Relaxed structures: Fm-3m LaSe(100) on Im-3m Fe(100)

4 cells of LaSe(100) on 9 of Fe(100), with [01-1] along [001]; the film is strained by −0.4% and −0.4% in the plane and +0.4% along its normal. The learned potential PET-MAD placed the film on the substrate, for up to three pairs of terminations. DFT then relaxed up to 6 Å on each side of the interface, with the rest of the substrate held and the rest of the film rigid, and the same atoms of each slab alone.

The interface (81 Fe, 16 La and 16 Se atoms), relaxed in r2SCAN+rVV10:
113
Lattice="8.5649 0 0 0 8.5649 0 0 0 36" pbc="T T F"
Fe 0 0 6.526
Fe 2.855 0 6.526
Fe 5.71 0 6.526
Fe 0 2.855 6.526
Fe 2.855 2.855 6.526
Fe 5.71 2.855 6.526
Fe 0 5.71 6.526
Fe 2.855 5.71 6.526
Fe 5.71 5.71 6.526
Fe 1.427 1.427 7.953
Fe 4.282 1.427 7.953
Fe 7.137 1.427 7.953
Fe 1.427 4.282 7.953
Fe 4.282 4.282 7.953
Fe 7.137 4.282 7.953
Fe 1.427 7.137 7.953
Fe 4.282 7.137 7.953
Fe 7.137 7.137 7.953
Fe 0 0 9.381
Fe 2.855 0 9.381
Fe 5.71 0 9.381
Fe 0 2.855 9.381
Fe 2.855 2.855 9.381
Fe 5.71 2.855 9.381
Fe 0 5.71 9.381
Fe 2.855 5.71 9.381
Fe 5.71 5.71 9.381
Fe 1.427 1.427 10.808
Fe 4.282 1.427 10.808
Fe 7.137 1.427 10.808
Fe 1.427 4.282 10.808
Fe 4.282 4.282 10.808
Fe 7.137 4.282 10.808
Fe 1.427 7.137 10.808
Fe 4.282 7.137 10.808
Fe 7.137 7.137 10.808
Fe 0 0 12.236
Fe 2.855 0 12.236
Fe 5.71 0 12.236
Fe 0 2.855 12.236
Fe 2.855 2.855 12.236
Fe 5.71 2.855 12.236
Fe 0 5.71 12.236
Fe 2.855 5.71 12.236
Fe 5.71 5.71 12.236
Fe 4.317 1.439 13.65
Fe 1.405 7.137 13.647
Fe 4.307 7.137 13.646
Fe 1.392 1.439 13.652
Fe 7.136 1.425 13.671
Fe 1.392 4.272 13.652
Fe 4.317 4.271 13.65
Fe 7.136 4.286 13.672
Fe 7.136 7.137 13.673
Fe 2.858 0.041 15.005
Fe 2.852 2.856 15.049
Fe 2.857 5.669 15.007
Fe 5.754 0.013 15.131
Fe 8.519 0.011 15.128
Fe 5.788 2.856 15.149
Fe 5.753 5.696 15.133
Fe 8.52 5.698 15.13
Fe 8.483 2.856 15.152
Fe 1.46 7.139 16.397
Fe 4.253 7.139 16.398
Fe 1.386 1.45 16.468
Fe 4.317 1.455 16.466
Fe 1.387 4.258 16.473
Fe 4.315 4.254 16.47
Fe 7.139 7.137 16.668
Fe 7.135 1.397 16.771
Fe 7.135 4.311 16.773
Fe 2.859 0.136 17.71
Fe 2.86 5.588 17.707
Fe 2.844 2.848 17.881
Fe 0.287 5.843 17.98
Fe 5.426 5.846 17.985
Fe 0.287 8.432 17.981
Fe 5.425 8.428 17.986
Fe 0.183 2.85 18.086
Fe 5.522 2.852 18.1
La 2.868 0.637 20.3
La 7.144 0.826 20.324
La 7.144 4.874 20.324
La 2.868 5.062 20.3
Se 0.621 7.132 20.446
Se 5.108 7.132 20.448
Se 0.795 2.85 20.575
Se 4.934 2.85 20.584
Se 2.865 0.7 23.418
Se 2.865 5 23.418
Se 7.148 0.712 23.451
Se 7.148 4.989 23.451
La 0.71 7.133 23.54
La 5.021 7.132 23.54
La 0.725 2.85 23.563
La 5.007 2.85 23.568
Se 0.723 2.851 26.512
Se 5.006 2.851 26.512
Se 0.723 7.133 26.512
Se 5.006 7.133 26.512
La 2.865 0.709 26.558
La 7.147 0.709 26.558
La 2.865 4.992 26.558
La 7.147 4.992 26.558
La 0.722 2.856 29.417
La 5.004 2.856 29.417
La 0.722 7.138 29.417
La 5.004 7.138 29.417
Se 2.864 0.715 29.716
Se 7.147 0.715 29.716
Se 2.864 4.997 29.716
Se 7.147 4.997 29.716

The strained slab of Fm-3m LaSe(100) alone (16 La and 16 Se atoms), relaxed in r2SCAN+rVV10:
32
Lattice="8.5649 0 0 0 8.5649 0 0 0 22.4" pbc="T T F"
Se 0.716 2.861 6.494
Se 4.999 2.861 6.495
Se 0.716 7.144 6.494
Se 4.999 7.144 6.495
La 2.858 0.72 6.834
La 7.14 0.72 6.834
La 2.858 5.002 6.834
La 7.14 5.003 6.834
Se 2.858 0.717 9.731
Se 7.141 0.716 9.732
La 0.717 2.858 9.667
La 5 2.857 9.667
Se 2.859 4.998 9.731
Se 7.141 4.999 9.732
La 0.718 7.14 9.667
La 5 7.14 9.667
La 2.859 0.714 12.735
La 7.142 0.714 12.735
Se 0.718 2.855 12.69
Se 5.001 2.855 12.69
La 2.859 4.996 12.735
La 7.142 4.996 12.735
Se 0.718 7.138 12.69
Se 5.001 7.138 12.69
La 0.717 2.86 15.595
La 4.999 2.86 15.595
La 0.717 7.143 15.595
La 4.999 7.143 15.595
Se 2.859 0.719 15.894
Se 7.141 0.719 15.894
Se 2.859 5.002 15.894
Se 7.141 5.002 15.894
